Relaxed structures: amorphous SiO2/HfO2 with an oxide layer of 50% Ba and 50% Gd

Each slab has the added oxide between SiO2 below and HfO2 above. Learned potentials melted, quenched and relaxed it. DFT then relaxed only its middle, for up to 12 steps.

A slab (Ba4Gd4Hf24O106Si24), relaxed in r2SCAN:
162
Lattice="10.5 0 0 0 10.5 0 0 0 29" pbc="T T F"
O 7.79 6.24 5.075
O 4.939 6.402 5.127
O 10.41 6.859 5.065
O 6.233 4.165 5.3
O 9.533 4.225 5.406
O 0.733 9.463 5.437
O 2.525 7.428 5.45
O 2.498 0.951 5.615
Si 6.339 5.727 5.63
O 10.414 1.648 5.722
O 7.831 2.153 5.697
Si 9.263 5.832 5.658
Si 0.988 7.881 5.786
O 5.089 1.95 5.859
Si 1.001 0.464 6.063
Si 9.294 2.764 6.131
Si 6.422 2.822 6.168
Si 3.802 6.824 6.242
Si 3.625 1.691 6.527
O 2.949 3.075 7.014
O 6.349 5.993 7.237
O 4.55 7.909 7.207
O 3.467 5.588 7.276
O 9.305 6.053 7.282
O 0.857 7.606 7.388
O 1.061 4.887 7.625
O 0.977 0.293 7.669
O 7.126 8.416 7.712
O 3.947 0.714 7.76
O 9.174 3.035 7.755
O 6.599 3.22 7.755
Si 2.572 4.368 7.888
Si 5.906 7.375 7.942
Si 0.24 6.236 8.018
O 9.079 9.995 8.4
O 6.504 0.295 8.505
Si 7.905 3.385 8.732
Si 7.565 9.588 8.731
Si 10.445 0.265 8.949
Si 4.931 0.246 8.972
O 8.044 4.919 9.177
O 2.784 4.065 9.472
O 10.388 6.238 9.609
O 5.957 7.018 9.571
O 4.558 9.381 9.648
O 9.996 1.619 9.746
O 4.992 1.44 10.12
O 7.731 2.541 10.087
O 0.941 10.218 10.158
Si 9.098 5.447 10.26
O 7.592 8.979 10.254
Si 6.935 7.555 10.791
Si 9.155 2.479 10.888
Si 2.509 3.628 11.003
O 9.637 4.093 11.026
O 1.446 2.393 11.136
O 8.198 6.49 11.132
Si 1.451 0.736 11.352
O 3.043 0.421 11.532
Si 4.317 1.444 11.549
Ba 3.629 8.222 11.649
O 3.824 2.998 11.772
O 2.158 4.942 11.859
O 6.189 7.832 12.168
O 9.007 1.815 12.303
O 0.684 0.431 12.705
O 5.098 1.209 12.943
O 9.314 8.566 13.027
Ba 7.427 10.289 12.979
Si 2.387 5.256 13.474
O 2.607 6.819 13.627
O 3.815 4.579 13.963
Ba 8.45 6.368 13.951
Hf 0.279 9.336 13.996
Gd 0.009 2.322 14.077
O 2.267 9.261 14.127
Hf 4.263 2.651 14.228
O 1.139 4.628 14.287
O 8.78 3.763 14.361
O 2.393 2.343 14.464
O 6.099 3.719 14.462
O 9.812 0.227 15.041
O 0.386 7.617 15.148
Si 7.521 3.228 15.194
O 7.538 1.63 15.444
Hf 2.695 7.873 15.473
O 6.265 6.82 15.681
O 4.465 8.761 15.691
Hf 5.177 5.107 15.928
O 6.999 9.441 16.039
Hf 1.858 3.793 16.122
O 3.49 6.045 16.115
O 0.393 2.614 16.253
O 4.188 3.198 16.297
Si 5.866 8.285 16.344
Hf 8.536 0.15 16.566
O 7.295 4.093 16.555
Hf 10.466 7.169 17.04
O 0.963 5.406 17.11
O 1.778 8.354 17.314
O 9.414 9.032 17.341
O 8.685 6.396 17.438
O 5.446 5.032 17.979
O 5.639 8.209 17.966
O 2.3 3.527 18.061
O 8.791 1.269 18.265
Hf 7.505 5.031 18.358
Hf 4.277 3.018 18.493
O 3.473 1.275 18.682
O 6.007 1.786 18.684
Gd 5.043 10.235 18.912
Hf 1.534 5.107 19.114
O 0.21 6.94 19.116
Ba 0.934 1.56 19.186
O 2.772 6.669 19.325
Gd 8.584 8.154 19.289
Hf 1.704 8.352 19.381
O 7.134 6.478 19.627
Gd 4.906 6.588 19.643
Hf 7.647 1.652 19.756
O 7.319 3.698 19.817
O 0.094 4.082 19.924
O 3.623 4.298 19.937
O 3.447 9.225 19.941
O 0.078 9.459 19.943
O 7.114 10.019 19.89
O 1.748 2.738 21.543
O 5.246 2.737 21.543
O 8.747 2.738 21.544
O 1.745 7.988 21.544
O 5.247 7.988 21.547
O 8.747 7.988 21.547
O 1.748 0.013 21.739
O 5.25 0.012 21.739
O 8.747 0.012 21.744
O 1.75 5.263 21.736
O 5.247 5.263 21.74
O 8.748 5.261 21.743
Hf 3.498 4.149 22.028
Hf 6.996 4.149 22.028
Hf 10.499 4.149 22.027
Hf 3.497 9.4 22.028
Hf 6.997 9.399 22.033
Hf 10.498 9.398 22.031
Hf 1.749 1.485 23.126
Hf 5.248 1.484 23.127
Hf 8.748 1.484 23.128
Hf 1.749 6.733 23.127
Hf 5.247 6.733 23.129
Hf 8.749 6.733 23.129
O 3.497 2.777 23.5
O 6.994 2.776 23.499
O 10.498 2.775 23.497
O 3.494 8.027 23.498
O 6.997 8.026 23.504
O 10.498 8.023 23.501
O 3.499 0.337 23.553
O 6.997 0.336 23.558
O 10.498 0.336 23.553
O 0.001 5.584 23.552
O 3.498 5.586 23.555
O 6.996 5.587 23.553

A slab (Ba4Gd4Hf24O106Si24), relaxed in r2SCAN:
162
Lattice="10.5 0 0 0 10.5 0 0 0 29" pbc="T T F"
O 7.074 5.351 5.084
O 8.519 3.264 5.155
O 4.987 6.878 5.244
O 9.658 9.838 5.276
O 0.181 1.954 5.424
O 0.359 4.674 5.436
O 10.15 7.222 5.447
O 5.812 2.971 5.523
O 2.232 6.563 5.514
O 7.643 7.976 5.525
O 3.707 4.437 5.559
Si 6.57 6.749 5.735
Si 9.993 3.36 5.847
Si 7.146 3.866 5.753
Si 3.713 6.039 5.907
Si 0.732 6.16 6.016
Si 9.18 8.419 5.952
Si 0.029 0.477 6.075
O 3.584 1.677 6.167
Si 4.358 3.107 6.256
O 1.559 10.446 6.284
Si 2.772 0.63 7.126
O 6.54 6.491 7.323
O 7.267 3.893 7.378
O 9.779 0.637 7.52
O 9.819 3.483 7.458
O 3.912 6.239 7.511
O 0.684 6.24 7.646
O 9.44 8.628 7.571
O 3.672 9.899 7.727
O 4.418 3.445 7.827
Si 8.556 4.02 8.332
Si 5.299 6.483 8.335
O 2.139 1.494 8.354
Si 9.726 9.904 8.596
O 8.817 5.601 8.655
O 5.306 8.01 8.884
Si 10.318 6.045 8.99
Si 4.231 9.181 9.091
O 0.682 9.269 9.143
Si 4.427 4.039 9.314
O 5.419 5.334 9.448
O 8.33 9.764 9.488
O 8.355 3.206 9.723
O 2.993 4.617 9.739
Si 1.349 1.363 9.783
O 0.439 4.834 9.849
O 10.306 0.943 9.857
O 3.024 8.379 9.864
O 10.108 7.237 10.063
O 4.841 10.24 10.143
O 4.892 2.926 10.366
Si 1.724 9.172 10.358
O 1.561 2.67 10.734
Si 1.715 4.297 10.666
O 2.095 0.205 10.757
Si 7.883 9.285 10.943
O 7.346 7.752 11.142
O 7.691 5.202 11.208
Si 8.161 3.657 11.265
Si 10.173 7.827 11.544
O 1.208 8.35 11.722
Si 5.214 10.313 11.737
O 6.864 10.258 11.709
O 9.323 9.212 11.774
Si 5.299 2.797 11.926
O 6.96 2.788 11.968
O 1.813 4.968 12.107
Si 7.763 6.513 12.114
O 9.373 3.541 12.324
O 4.83 1.288 12.35
Ba 10.33 1.129 12.52
O 9.429 6.741 12.523
O 4.516 9.294 12.748
O 4.856 3.965 12.916
Ba 3.792 6.631 12.984
O 6.921 6.313 13.438
Gd 0.273 4.893 13.777
Gd 6.743 4.005 14.327
O 9.109 0.879 14.699
O 1.925 6.212 14.711
Gd 4.34 0.195 14.836
O 2.441 1.404 15.046
O 5.861 2.055 15.021
O 0.266 3.373 15.366
O 9.792 5.953 15.442
O 6.473 9.939 15.443
O 3.098 8.935 15.725
Hf 7.473 1.047 15.758
Ba 7.451 7.576 15.783
Gd 0.537 1.149 15.927
O 6.018 5.137 15.937
O 8.021 3.304 16.124
Hf 0.851 7.017 16.138
O 10.16 8.677 16.324
Ba 3.088 3.686 16.48
Hf 9.759 4.07 17.047
O 4.318 0.373 17.348
O 8.521 0.544 17.498
O 0.829 5.41 17.48
O 8.296 5.633 17.608
Hf 3.135 9.233 17.62
Hf 6.707 4.283 17.674
O 0.488 2.514 17.811
O 1.218 10.409 17.791
O 1.818 7.667 17.883
O 4.782 4.818 18.071
Hf 9.698 9.388 18.133
O 6.2 2.37 18.288
O 4.569 7.98 18.278
O 7.971 8.358 18.284
O 8.535 3.303 18.648
O 3.042 2.452 18.919
Hf 4.667 1.248 19.088
Hf 1.403 1.364 19.212
Hf 8.021 1.503 19.224
Hf 4.664 6.328 19.253
Hf 1.1 6.417 19.279
Hf 8.398 6.712 19.295
O 10.172 7.893 19.394
O 9.873 0.394 19.701
O 6.588 5.659 19.666
O 2.999 10.498 19.718
O 6.43 0.328 19.793
O 9.942 5.39 19.793
O 2.873 5.623 19.792
O 1.2 1.426 21.38
O 4.705 1.423 21.379
O 8.202 1.426 21.383
O 1.199 6.677 21.381
O 4.704 6.673 21.377
O 8.205 6.674 21.377
O 1.203 4.147 21.576
O 4.703 4.146 21.57
O 8.204 4.146 21.578
O 1.202 9.398 21.578
O 4.704 9.395 21.573
O 8.202 9.397 21.573
Hf 2.953 0.01 21.862
Hf 6.453 0.012 21.863
Hf 9.951 0.013 21.865
Hf 2.953 5.261 21.861
Hf 6.454 5.26 21.859
Hf 9.953 5.262 21.865
Hf 1.203 2.674 22.965
Hf 4.703 2.675 22.962
Hf 8.202 2.675 22.969
Hf 1.202 7.925 22.966
Hf 4.703 7.923 22.962
Hf 8.202 7.924 22.963
O 2.952 1.378 23.334
O 6.453 1.38 23.339
O 9.952 1.38 23.34
O 2.955 6.627 23.335
O 6.454 6.629 23.332
O 9.95 6.63 23.339
O 2.954 3.82 23.388
O 6.449 3.822 23.39
O 9.953 3.823 23.392
O 2.954 9.069 23.389
O 6.452 9.071 23.39
O 9.95 9.072 23.39

A slab (Ba4Gd4Hf24O106Si24), relaxed in r2SCAN:
162
Lattice="10.5 0 0 0 10.5 0 0 0 29" pbc="T T F"
O 1.726 0.815 5.069
O 8.563 4.352 5.122
O 8.873 7.211 5.202
O 9.904 9.843 5.19
O 4.494 1.259 5.268
O 7.326 1.817 5.393
O 9.898 2.016 5.427
O 2.766 3.223 5.45
Si 0.227 0.651 5.731
O 5.592 3.574 5.674
O 6.58 5.995 5.731
Si 2.967 1.622 5.761
Si 8.563 2.838 5.808
Si 8.208 5.837 5.778
Si 5.797 2.002 5.936
O 1.761 5.754 5.955
Si 9.53 8.482 6.018
Si 2.728 4.519 6.404
Si 5.654 4.928 6.539
O 0.451 7.987 6.572
O 4.114 5.325 6.665
Si 1.43 6.865 7.106
O 8.553 8.902 7.231
O 0.432 0.506 7.347
O 8.64 5.703 7.349
O 2.876 1.287 7.355
O 8.455 3.114 7.422
O 5.712 1.647 7.506
O 2.737 7.598 7.736
O 2.188 3.916 7.819
O 6.353 4.644 7.986
Si 7.969 4.474 8.196
Si 1.719 0.686 8.33
O 0.811 6.047 8.358
O 4.304 9.786 8.43
Si 5.439 0.496 8.641
O 6.681 10.021 8.649
Si 8.082 9.222 8.728
Si 3.148 8.731 8.81
O 1.881 9.722 9.022
Si 1.63 4.817 9.073
O 7.883 7.879 9.546
O 9.105 10.299 9.458
O 1.509 1.619 9.57
O 8.21 4.659 9.774
O 2.897 5.418 9.876
O 5.234 1.378 9.958
O 0.768 3.959 10.141
O 3.301 8.002 10.268
Gd 6.927 6.358 10.625
Si 8.886 0.595 10.839
Si 0.874 2.452 10.785
O 9.747 2.002 10.88
Si 3.351 6.496 10.989
O 7.384 0.855 11.288
Si 5.945 1.747 11.425
O 4.861 6.264 11.428
O 6.5 3.251 11.649
Ba 1.751 9.652 11.973
O 9.516 10.079 11.994
O 1.615 2.026 12.102
Gd 8.666 3.813 12.157
O 2.263 6.527 12.231
O 7.279 8.427 12.377
O 4.898 1.18 12.478
O 7.76 5.871 12.659
O 0.111 4.822 12.837
Si 8.46 9.383 13.036
Si 1.532 5.408 13.304
O 2.625 4.266 13.635
Si 7.711 7.237 13.558
Gd 3.345 2.039 13.794
O 9.141 8.082 13.806
O 8.787 2.54 13.904
O 2.432 10.466 14.042
Ba 5.069 5.326 14.05
O 7.929 10.481 14.073
O 1.266 6.203 14.744
O 6.664 7.252 14.718
Si 8.669 1.228 14.834
O 5.134 2.959 14.784
O 10.185 0.792 15.249
Ba 0.326 3.57 15.677
Hf 1.456 -0.001 15.781
O 1.95 8.526 15.832
O 2.46 1.72 15.951
Si 2.015 6.947 16.03
O 3.552 6.37 16.109
O 7.783 1.572 16.159
O 7.259 4.593 16.265
Hf 6.234 2.974 16.374
Ba 5.107 8.668 16.358
O 1.399 6.44 17.466
O 4.574 0.315 17.61
O 4.545 3.228 17.639
O 1.753 0.022 17.794
O 9.495 3.222 17.829
O 9.377 6.742 17.907
O 6.875 6.878 17.936
O 9.586 10.11 17.933
O 1.76 3.257 17.96
Gd 3.096 5.006 18.031
O 7.066 10.067 17.98
Hf 3.088 1.563 18.133
Hf 8.227 5.038 18.188
Hf 8.403 1.33 18.349
O 7.06 3.03 18.275
Hf 8.372 8.463 18.423
O 4.709 8.462 19.052
Hf 0.459 6.742 19.434
Hf 5.599 10.316 19.382
Hf 0.404 3.259 19.469
O 4.649 5.145 19.503
Hf 0.596 10.135 19.459
Hf 5.596 3.306 19.574
O 9.796 4.981 19.6
Hf 5.744 6.878 19.565
O 9.872 1.46 19.672
O 4.51 1.616 19.728
O 9.788 8.435 19.797
O 7.114 1.288 19.948
O 1.881 1.455 19.898
O 7.123 5.026 19.899
O 1.807 5.083 19.901
O 1.74 8.437 19.893
O 7.112 8.461 20.015
O 0.683 3.232 21.579
O 5.932 3.232 21.585
O 0.681 6.733 21.58
O 5.93 6.734 21.585
O 0.68 10.231 21.58
O 5.929 10.233 21.586
O 3.211 3.233 21.778
O 8.46 3.233 21.782
O 3.209 6.732 21.779
O 8.458 6.735 21.783
O 3.208 10.233 21.779
O 8.457 10.233 21.782
Hf 2.097 1.483 22.063
Hf 7.346 1.484 22.07
Hf 2.098 4.981 22.063
Hf 7.348 4.983 22.069
Hf 2.096 8.482 22.063
Hf 7.344 8.484 22.072
Hf 4.683 3.231 23.169
Hf 9.935 3.232 23.167
Hf 4.681 6.731 23.169
Hf 9.934 6.733 23.166
Hf 4.68 10.232 23.17
Hf 9.933 10.232 23.166
O 0.728 1.483 23.534
O 5.977 1.482 23.542
O 0.729 4.98 23.534
O 5.978 4.982 23.539
O 0.728 8.483 23.537
O 5.976 8.482 23.544
O 3.536 1.483 23.592
O 8.788 1.484 23.595
O 3.537 4.982 23.593
O 8.79 4.985 23.594
O 3.536 8.482 23.591
O 8.789 8.485 23.595

A slab (Ba4Gd4Hf24O106Si24), relaxed in r2SCAN:
162
Lattice="10.5 0 0 0 10.5 0 0 0 29" pbc="T T F"
O 9.453 1.031 5.204
O 2.692 1.472 5.216
O 0.976 9.902 5.196
O 3.265 4.152 5.439
O 9.105 8.671 5.403
O 3.424 9.337 5.389
O 4.354 6.725 5.462
O 8.498 3.562 5.585
Si 9.963 10.041 5.715
O 0.69 3.065 5.834
Si 2.359 10.477 5.811
O 5.934 4.643 5.874
O 8.193 6.123 5.929
Si 9.647 2.476 5.999
Si 2.338 2.895 5.967
Si 4.397 5.188 6.077
Si 4.208 8.184 6.209
Si 7.524 4.675 6.314
Si 8.807 7.499 6.536
O 5.645 8.907 6.488
O 9.979 10.101 7.338
O 2.252 0.192 7.443
O 10.143 7.243 7.399
O 2.799 2.696 7.523
O 9.347 2.107 7.562
O 3.961 5.355 7.645
O 3.351 7.867 7.562
O 7.769 8.031 7.643
O 7.481 0.161 7.689
Si 6.704 9.219 7.673
O 7.533 4.379 7.9
Si 9.003 0.622 8.119
Si 2.952 1.328 8.388
Si 3.072 6.487 8.398
O 1.5 6.109 8.531
O 4.458 0.77 8.651
Si 0.348 7.149 8.837
O 5.948 9.183 9.152
O 1.18 8.475 9.356
Si 7.51 4.182 9.538
O 9.241 0.414 9.674
O 2.143 1.62 9.75
O 9.113 3.907 9.786
Si 4.962 10.303 9.85
O 3.374 6.988 9.946
O 10.054 6.373 10.026
O 6.864 2.75 10.09
O 6.896 5.435 10.274
Si 2.512 8.368 10.337
O 3.611 9.544 10.388
O 1.113 4.053 10.527
Si 10.152 4.792 10.598
O 5.717 0.604 11.026
Si 1.585 2.505 11.03
Si 9.559 0.667 11.235
O 0.193 1.764 11.475
Si 6.71 1.879 11.469
Ba 7.348 7.443 11.646
O 1.839 8.162 11.781
O 10.06 9.733 11.831
O 8.137 1.092 11.899
O 9.647 4.899 12.121
O 2.65 2.676 12.172
Ba 3.35 5.138 12.207
Si 0.48 8.611 12.581
O 6.27 2.659 12.796
O 9.968 7.365 12.752
O 5.638 6.293 13.188
Si 10.083 5.815 13.408
O 1.125 5.581 13.768
O 6.31 8.688 13.945
O 1.085 9.132 13.966
Gd 6.203 4.39 14.393
O 8.857 5.702 14.443
Si 5.529 7.37 14.44
O 3.974 4.425 14.555
Ba 7.309 0.398 14.936
O 3.937 7.489 14.882
Ba 3.292 2.104 15.239
O 9.26 8.991 15.248
Si 0.353 8.964 15.456
Gd 2.359 5.528 15.644
O 6.289 6.64 15.731
O 0.87 7.492 16.026
O 6.144 3.185 16.097
O 1.421 3.601 16.111
O 5.047 10.489 16.121
Gd 8.518 7.046 16.216
Gd 3.35 9.138 16.151
O 1.139 10.194 16.184
O 9.751 5.76 17.613
O 7.351 1.358 17.77
O 10.081 1.662 17.813
O 4.628 5.223 17.757
O 7.283 8.487 17.755
O 4.694 8.576 17.845
O 2.106 1.631 17.908
O 7.21 5.311 17.884
O 1.895 5.413 17.928
O 9.981 8.753 17.926
O 4.805 1.791 18.002
Hf 0.824 3.294 17.973
O 2.092 8.706 18.027
Hf 5.82 0.012 18.102
Hf 5.902 3.541 18.05
Hf 5.871 6.886 18.199
Hf 0.643 7.079 18.326
Hf 0.674 10.492 18.27
Hf 8.575 1.743 19.299
O 9.688 3.598 19.275
Hf 3.295 5.204 19.423
Hf 8.59 5.283 19.368
Hf 8.503 8.759 19.429
Hf 3.381 1.764 19.469
Hf 3.387 8.658 19.533
O 4.44 3.547 19.641
O 4.405 10.432 19.578
O 9.636 0.004 19.653
O 7.187 3.398 19.733
O 4.46 6.896 19.688
O 1.918 3.457 19.773
O 9.69 7.014 19.776
O 7.09 10.34 19.835
O 1.93 6.986 19.931
O 7.118 6.979 19.855
O 1.893 10.471 19.908
O 3.041 1.71 21.524
O 8.291 1.71 21.526
O 3.041 5.204 21.522
O 8.29 5.206 21.527
O 3.039 8.709 21.519
O 8.288 8.708 21.524
O 0.513 1.713 21.72
O 5.763 1.705 21.713
O 0.511 5.208 21.718
O 5.762 5.202 21.718
O 0.511 8.709 21.72
O 5.761 8.704 21.716
Hf 1.63 3.461 22.008
Hf 6.88 3.454 22.007
Hf 1.625 6.958 22.003
Hf 6.876 6.954 22.007
Hf 1.627 10.46 22.006
Hf 6.878 10.455 22.006
Hf 4.295 1.704 23.107
Hf 9.543 1.709 23.111
Hf 4.292 5.202 23.108
Hf 9.543 5.207 23.111
Hf 4.289 8.703 23.105
Hf 9.54 8.707 23.11
O 0.191 3.461 23.536
O 2.999 3.458 23.483
O 5.442 3.451 23.532
O 8.249 3.458 23.483
O 0.187 6.957 23.532
O 2.995 6.959 23.475
O 5.436 6.952 23.531
O 8.245 6.961 23.482
O 0.188 10.46 23.531
O 2.997 10.455 23.479
O 5.439 10.454 23.529
O 8.246 10.458 23.482

A slab (Ba4Gd4Hf24O106Si24), relaxed in r2SCAN:
162
Lattice="10.5 0 0 0 10.5 0 0 0 30" pbc="T T F"
O 9.097 1.572 5.463
O 8.231 4.339 5.552
O 7.171 6.848 5.553
O 8.261 9.441 5.609
O 0.413 10.182 5.853
Si 9.341 0.075 6.114
O 5.529 4.785 6.224
Si 7.1 5.345 6.234
Si 7.196 8.347 6.241
O 3.192 10.084 6.204
Si 8.939 3.014 6.255
O 5.653 8.899 6.259
O 5.599 0.946 6.438
O 2.897 3.779 6.677
O 10.487 3.394 6.766
Si 4.717 10.113 6.824
Si 1.708 10.411 6.836
O 1.726 1.472 7.275
O 7.702 2.66 7.279
Si 1.526 3.075 7.34
Si 4.393 4.19 7.282
Si 6.295 1.896 7.576
O 9.164 0.213 7.732
O 7.541 5.536 7.793
O 7.702 8.119 7.771
O 5.116 2.912 7.978
O 1.435 9.415 8.093
O 4.487 10.1 8.433
O 4.138 5.215 8.515
Si 7.386 6.855 8.737
O 6.744 0.899 8.767
O 1.603 3.578 8.873
Si 8.28 0.438 9.053
O 5.848 6.997 9.236
Si 4.617 6.101 9.741
Si 1.315 9.539 9.729
O 8.864 1.761 9.781
O 9.802 4.229 9.893
Si 4.278 10.357 10.014
O 8.276 6.797 10.071
O 7.981 9.735 10.128
O 7.236 3.831 10.207
Si 0.887 4.057 10.225
O 0.111 10.407 10.213
O 3.488 7.087 10.276
O 2.743 10.088 10.332
Si 8.705 3.185 10.448
O 1.156 8.089 10.555
O 1.499 5.457 10.692
O 4.658 1.293 10.752
O 5.298 9.328 10.753
O 5.007 5.085 10.95
Si 2.102 6.888 11.087
Si 6.804 9.572 11.24
O 0.977 2.97 11.437
Si 6.36 4.394 11.444
Si 8.078 6.879 11.684
O 6.797 0.478 12.119
O 8.919 3.003 12.075
O 7.259 8.267 12.085
Si 5.437 1.5 12.169
O 7.24 5.546 12.217
O 6.02 3.066 12.336
O 9.462 6.992 12.44
Ba 10.078 9.756 12.529
Si 10.466 2.988 12.741
O 2.392 6.951 12.681
O 4.765 1.228 13.569
O 0.189 4.331 13.582
O 0.015 1.709 13.717
Si 2.63 6.874 14.301
Gd 9.664 6.161 14.45
Ba 7.452 2.367 14.559
O 3.897 5.866 14.665
O 2.72 8.403 14.87
O 9.528 8.612 14.942
O 1.297 6.315 15.06
Ba 3.728 0.194 15.53
O 8.779 4.221 15.604
O 7.294 6.863 15.726
Ba 1.037 3.269 15.784
O 5.966 4.373 15.998
Si 4.392 4.976 15.957
O 3.565 3.607 16.24
Gd 0.817 8.423 16.193
Gd 7.821 8.796 16.449
O 5.963 10.171 16.637
Hf 7.718 5.328 16.796
O 0.545 10.486 16.822
O 9.684 6.683 16.861
O 4.238 5.895 17.309
O 3.851 1.282 18.215
Gd 5.03 3.239 18.222
O 1.241 8.22 18.433
O 4 8.665 18.433
O 9.191 8.843 18.378
O 6.455 1.591 18.501
O 9.138 1.766 18.471
O 8.925 4.858 18.509
O 6.428 5.289 18.466
O 6.593 8.426 18.505
O 1.145 1.884 18.619
O 0.993 5.025 18.572
Hf 5.268 10.342 18.623
Hf 10.376 0.113 18.665
Hf 10.275 6.785 18.776
Hf 5.12 6.976 18.771
Hf 10.247 3.362 19.13
O 3.482 3.492 19.754
Hf 2.62 1.553 19.943
O 3.563 6.704 20.015
Hf 2.533 8.617 19.962
Hf 7.697 1.645 20.062
Hf 2.31 5.104 20.124
Hf 7.59 5.063 20.138
O 8.799 6.87 20.139
Hf 7.857 8.714 20.075
O 1.161 10.315 20.285
O 3.669 10.335 20.251
O 8.887 10.46 20.266
O 6.371 10.306 20.425
O 8.856 3.346 20.529
O 6.326 3.405 20.465
O 1.048 6.814 20.541
O 6.263 6.799 20.539
O 1.082 3.42 20.623
O 2.223 1.601 22.157
O 7.475 1.609 22.163
O 2.225 5.105 22.158
O 7.475 5.099 22.163
O 2.225 8.603 22.162
O 7.474 8.603 22.162
O 4.947 1.604 22.352
O 10.196 1.603 22.352
O 4.947 5.102 22.356
O 10.198 5.104 22.354
O 4.948 8.602 22.357
O 10.196 8.604 22.356
Hf 0.812 3.354 22.638
Hf 6.065 3.353 22.649
Hf 0.813 6.854 22.644
Hf 6.062 6.852 22.646
Hf 0.812 10.354 22.642
Hf 6.062 10.355 22.644
Hf 3.476 1.602 23.742
Hf 8.728 1.603 23.747
Hf 3.475 5.101 23.744
Hf 8.728 5.102 23.747
Hf 3.477 8.602 23.746
Hf 8.727 8.603 23.746
O 2.182 3.354 24.112
O 7.433 3.356 24.126
O 2.182 6.853 24.119
O 7.433 6.854 24.119
O 2.182 10.357 24.117
O 7.432 10.357 24.117
O 4.623 3.351 24.171
O 9.876 3.352 24.167
O 4.623 6.851 24.17
O 9.874 6.853 24.17
O 4.623 10.352 24.168
O 9.874 10.353 24.17

A slab (Ba4Gd4Hf24O106Si24), relaxed in r2SCAN:
162
Lattice="10.5 0 0 0 10.5 0 0 0 30" pbc="T T F"
O 8.393 4.509 5.404
O 8.244 7.063 5.394
O 7.973 9.884 5.478
O 0.347 5.81 5.615
O 7.394 2.097 5.746
O 5.726 4.216 5.879
O 3.001 4.612 5.908
Si 9.213 5.822 5.93
O 9.852 1.128 6.082
Si 7.237 3.66 6.183
Si 8.273 8.459 6.235
Si 8.248 0.815 6.255
O 0.649 3.451 6.325
Si 1.443 4.853 6.418
O 4.195 2.248 6.515
Si 4.308 3.884 6.602
O 9.821 8.393 6.672
Si 0.405 1.994 6.962
O 1.873 1.411 7.213
O 1.326 9.439 7.482
Si 3.43 1.327 7.603
O 9.158 5.789 7.557
O 7.431 8.527 7.651
O 3.8 10.243 7.707
O 7.784 0.582 7.808
O 7.485 3.846 7.795
O 1.698 5.361 7.949
Si 0.031 8.687 8.075
O 4.382 4.26 8.206
O 3.086 7.684 8.269
Si 2.68 9.255 8.33
O 10.147 2.132 8.358
Si 8.338 4.94 8.653
Si 7.905 9.722 8.689
Si 1.965 6.646 8.888
O 0.535 7.417 8.945
O 9.495 9.501 9.019
O 3.798 1.893 9.075
Si 4.349 3.344 9.545
O 7.326 5.765 9.619
O 9.345 4.167 9.692
Si 9.742 2.584 9.857
O 2.41 9.607 9.885
O 7.197 9.98 10.12
O 5.845 3.535 10.15
O 8.419 1.817 10.448
O 2.358 6.229 10.367
O 3.35 3.967 10.648
Si 6.333 4.996 10.713
O 0.596 2.431 10.764
O 5.014 5.988 10.768
Si 7.417 0.766 11.245
Si 3.523 5.485 11.212
Si 2.315 9.471 11.509
O 5.84 1.135 11.592
O 1.16 0.087 11.899
Si 1.467 1.703 11.972
O 3.124 1.771 11.962
Ba 7.799 8.005 11.991
O 7.029 4.863 12.119
O 3.86 9.842 12.089
O 2.036 8.095 12.205
O 8.189 0.21 12.529
Si 4.442 0.872 12.461
O 3.298 5.652 12.784
O 0.864 2.28 13.331
Ba 0.79 5.002 13.325
O 5.969 7.31 13.52
O 8.993 6.21 13.602
Gd 3.868 7.759 13.561
O 4.681 0.991 14.025
Gd 9.998 0.13 14.209
Gd 6.947 5.463 14.198
O 8.801 8.664 14.276
O 0.554 7.305 14.818
Si 9.428 7.268 14.8
O 1.575 10.141 14.779
Ba 2.443 1.98 15.499
O 9.739 1.789 15.642
O 7.016 3.552 15.56
O 3.212 7.764 15.612
Ba 6.502 0.894 15.887
O 5.289 5.466 15.894
O 1.407 4.659 16.047
Hf 1.437 8.677 16.05
O 9.027 6.39 16.15
O 9.975 9.438 16.409
Si 5.835 4.066 16.507
O 4.628 2.972 16.569
Gd 3.346 5.933 16.976
Si 9.643 2.012 17.229
Hf 0.039 5.408 17.172
O 1.339 6.941 17.476
O 9.489 3.577 17.685
O 8.494 0.993 17.825
O 3.277 1.112 17.819
O 1.505 9.522 17.945
O 0.428 1.363 18.083
O 6.106 4.196 18.122
Hf 9.885 9.944 18.326
O 5.862 1.091 18.49
Hf 4.432 2.55 18.638
O 3.577 7.356 18.664
O 3.418 4.444 18.757
O 10.004 7.936 18.938
O 6.535 7.957 18.956
O 0.651 4.895 19.094
Hf 2.138 0.607 19.326
Hf 1.73 7.937 19.273
O 8.313 5.531 19.644
O 8.355 9.815 19.809
Hf 9.514 3.856 19.89
Hf 8.235 7.696 19.888
Hf 7.033 0.843 19.996
O 7.93 2.723 19.984
Hf 6.485 4.637 20.013
Hf 4.851 8.168 20.028
O 3.076 9.422 19.995
O 2.927 2.324 20.053
O 0.509 10.109 20.243
Hf 2.216 4.281 20.317
O 5.5 2.906 20.451
O 5.32 6.187 20.536
O 0.609 2.894 20.673
O 1.761 6.514 20.756
O 5.806 9.799 20.852
O 7.381 7.161 21.62
O 9.704 8.045 21.72
O 9.254 4.183 21.951
O 4.044 4.504 22.1
O 6.675 1.123 22.209
O 9.382 1.227 22.237
O 6.572 4.57 22.218
O 4.111 7.974 22.224
Hf 10.469 10.034 22.174
O 4.061 1.125 22.26
O 1.29 4.597 22.443
Hf 0.62 6.593 22.425
Hf 5.551 2.851 22.595
Hf 5.657 6.384 22.625
Hf 0.219 2.795 22.702
O 1.362 0.938 22.767
Hf 5.458 10.064 22.938
O 1.383 8.542 22.973
Hf 8.233 7.806 23.297
O 6.257 8.332 23.427
Hf 8.144 4.498 23.621
O 9.536 6.23 23.633
Hf 2.838 4.6 23.745
O 8.972 9.705 23.736
Hf 8.012 1.184 23.774
Hf 2.937 1.32 23.906
Hf 3.078 7.947 23.882
O 4.184 2.921 24.136
O 6.905 2.937 24.104
O 4.263 6.212 24.144
O 7.106 6.172 24.123
O 1.808 6.356 24.186
O 1.707 2.93 24.308
O 9.38 2.854 24.255
O 3.639 9.902 24.331
O 6.395 0.241 24.513
